Relaxed point defects in TaHfC2 (R-3m)

Each is one defect in a periodic cell, named by the atoms that it adds and removes. Nearby atoms may have rearranged, and its site needn't be the most stable one. Unless it was free, the lattice is the bulk crystal's, which may come from another functional.

One C vacancy (C29Hf15Ta15), relaxed in r2SCAN:
59
Lattice="-4.8129 8.3361 0 8.0215 -0.9262 -5.2597 -8.0215 -0.9262 -5.2597" pbc="T T T"
Ta -4.808 6.485 -10.508
C -3.211 1.852 -9.254
C -1.602 -0.927 -9.247
C -4.813 4.633 -9.248
Hf -3.212 -0.008 -7.892
Hf -0.002 0.056 -7.948
Hf -4.817 2.789 -7.881
Hf -1.614 2.774 -7.877
Hf 1.603 2.787 -7.866
Hf -6.466 5.525 -7.938
Hf -3.158 5.529 -7.941
Hf 0.007 5.554 -7.871
C -4.816 0.923 -6.529
C -1.599 0.912 -6.53
C 1.603 0.914 -6.53
C 4.816 0.927 -6.531
C -6.415 3.716 -6.524
C -3.216 3.718 -6.526
C -0.001 3.705 -6.523
C 3.211 3.705 -6.53
C -8.009 6.482 -6.521
C -1.615 6.488 -6.527
C 1.605 6.485 -6.527
Ta -4.835 -0.924 -5.272
Ta 4.837 -0.922 -5.273
Ta -6.423 1.835 -5.28
Ta 0.003 1.827 -5.269
Ta -3.19 1.863 -5.277
Ta 3.205 1.871 -5.262
Ta -1.606 4.647 -5.257
Ta 1.614 4.623 -5.26
Ta 4.789 4.619 -5.258
Ta -1.699 -0.875 -5.21
Ta 1.697 -0.869 -5.211
Ta -4.808 4.526 -5.205
Ta -8.02 4.633 -5.249
C -6.42 -0.002 -3.987
C -3.192 -0.008 -4.001
C 0.001 -0.009 -4.011
C 3.192 -0.008 -4.002
C -8.024 2.766 -3.984
C -4.811 2.799 -4
C -1.602 2.78 -3.999
C 1.605 2.778 -3.996
C -9.637 5.563 -3.98
C -6.409 5.562 -4.012
C -3.217 5.562 -4.011
C 0.012 5.563 -3.979
Hf -4.814 6.484 -2.653
Hf -4.81 0.926 -2.641
Hf -1.59 0.935 -2.624
Hf 1.598 0.936 -2.625
Hf -3.197 3.707 -2.612
Hf 0.002 3.697 -2.63
Hf -1.611 6.476 -2.608
C -0.002 1.852 -1.267
C -1.603 4.63 -1.261
C -3.21 7.41 -1.265
Ta -1.618 2.773 -0.011
